Monoclinic V2WSi5Ge from first principles

This crystal was modelled from V2WSi6 (C222; itself a constructed crystal) by replacing 16.7% of the Si by Ge in an ordered pattern.

How was it computed?
r2SCAN: meta-GGA DFT (our DFT code), gave the structure
HSE06: hybrid DFT (our DFT code), relaxed for itself
PBEsol: plane-wave DFT (our DFT code), relaxed for itself
MACE-MPA-0: machine-learned potential, relaxed for itself

Computing times, on virtual CPUs of a shared AMD EPYC server
Method | k-points | One run
r2SCAN (our DFT code) | 8×8×5 | 75 s on 1 CPU
r2SCAN (GPAW) | 8×8×5 | not given
PBEsol (our DFT code) | 8×8×5 | 54 s on 1 CPU
HSE06 (our DFT code) | 8×8×5 | 1.8 min on 4 CPUs
MACE-MPA-0 | n/a | under 1 s on 1 CPU
PBEsol+DMFT (w2dynamics) | 8×8×6 | not given
One run is the wall time to compute the 9-atom cell from scratch, at fixed geometry with those k-points, plus any analysis of its bands, orbitals and charges, which differs between methods. DMFT's k-points and times are for primitive cells, which can have fewer atoms, and one run covers its bands and all the iterations of its loop.

HSE06 tends to make a metal's bands too wide and its moments too large, so a GGA is often nearer to measurement. The density of states is a broadened average over interpolated bands, and can be 20% or more from the value at the Fermi level itself.

Where are the atoms?
The crystal is monoclinic (C2). Its primitive cell in fractional coordinates:
a, b, c = 4.612, 4.612, 6.398 Å; α, β, γ = 90.03°, 90.03°, 119.82°
Ge 0.6658 0.3342 0
Si 0.3363 0.6637 0
Si 0.824 0.6632 0.3424
Si 0.1792 0.3443 0.3365
Si 0.6557 0.8208 0.6635
Si 0.3368 0.176 0.6576
V 0.004 0.5022 0.6647
V 0.4978 0.996 0.3353
W 0.0004 0.9996 0

What does the calculation predict?
Property | r2SCAN | HSE06 | PBEsol | MACE-MPA-0
Formation energy (eV/atom) | −0.319 | −0.388 | −0.457 | −0.366
Volume per atom (Å³) | 13.12 | 13.01 | 13.05 | 13.19
Bulk modulus (GPa) | n/a | n/a | n/a | 230
Density of states within 0.4 eV of E_F (states/eV per atom) | 0.39 | 0.27 | 0.42 | n/a

It has no band gap in r2SCAN, and the states at the Fermi level are mainly V d. It has none in HSE06 either. Dynamical mean-field theory (PBEsol+DMFT in w2dynamics; U = 4.9 eV and J = 0.64 eV on V d) describes the paramagnet at 600 K. Such results depend on U and J. The paramagnet is a Fermi liquid. It has a mass enhancement of 1.2 and no large unscreened d moment.

What is known of its stability?
At 0 K, MACE-MPA-0 finds no imaginary vibration in a supercell of 72 atoms. Its r2SCAN energy of mixing from V2WSi6 and V2WGe6 in the C222 structure is +21 meV/atom.